Relaxed point defects in Cu3Ag (Pm-3m)

Each is one defect in a periodic cell, named by the atoms that it adds and removes. Nearby atoms may have rearranged, and its site needn't be the most stable one. Unless it was free, the lattice is the bulk crystal's, which may come from another functional.

One Cu vacancy (Ag16Cu47), relaxed in r2SCAN:
63
Lattice="-7.4532 -7.4532 0 0 7.4532 7.4532 -7.4532 0 -7.4532" pbc="T T T"
Cu -12.983 -3.718 -5.59
Cu -7.453 -1.847 -5.59
Ag -7.453 0.095 -3.822
Cu -12.983 -5.59 -3.718
Ag -11.145 -3.714 -3.714
Ag -7.453 -3.722 -3.722
Cu -13.067 -1.892 -3.726
Cu -9.293 -1.835 -3.726
Cu -5.614 -1.835 -3.726
Cu -13.067 -3.726 -1.892
Cu -11.18 -1.863 -1.863
Cu -7.453 -1.863 -1.863
Cu -3.727 -1.863 -1.863
Cu -9.293 0 -1.892
Cu -5.614 0 -1.892
Cu -7.453 1.863 -1.879
Cu -3.727 1.863 -1.863
Cu -7.453 -5.59 -1.847
Cu -9.293 -3.726 -1.835
Cu -5.614 -3.726 -1.835
Cu -13.067 0 -1.835
Cu -1.84 0 -1.835
Cu -9.293 -1.892 0
Cu -5.614 -1.892 0
Cu -13.067 -1.835 0
Cu -1.84 -1.835 0
Ag -11.145 -0.012 -0.012
Ag -7.453 -0.005 -0.005
Ag -3.761 -0.012 -0.012
Cu -12.983 1.863 -0.008
Cu -9.3 1.863 -0.005
Cu -5.607 1.863 -0.005
Cu -1.924 1.863 -0.008
Ag -11.145 3.739 -0.012
Ag -7.453 3.731 -0.005
Ag -3.761 3.739 -0.012
Ag -7.453 -3.822 0.095
Ag 0 0.095 0.095
Cu -7.453 -1.879 1.863
Cu -3.727 -1.863 1.863
Cu -12.983 -0.008 1.863
Cu -9.3 -0.005 1.863
Cu -5.607 -0.005 1.863
Cu -1.924 -0.008 1.863
Cu -11.154 1.863 1.863
Cu -7.453 1.863 1.863
Cu -3.752 1.863 1.863
Cu -9.3 3.732 1.863
Cu -5.607 3.732 1.863
Cu -1.924 3.735 1.863
Cu -3.727 5.59 1.863
Ag 0 3.632 3.632
Ag -11.145 -0.012 3.739
Ag -7.453 -0.005 3.731
Ag -3.761 -0.012 3.739
Cu -9.3 1.863 3.732
Cu -5.607 1.863 3.732
Cu -1.924 1.863 3.735
Ag -3.761 3.739 3.739
Cu -1.84 5.561 3.727
Cu -3.727 1.863 5.59
Cu -1.84 3.727 5.561
Cu 0 5.59 5.59
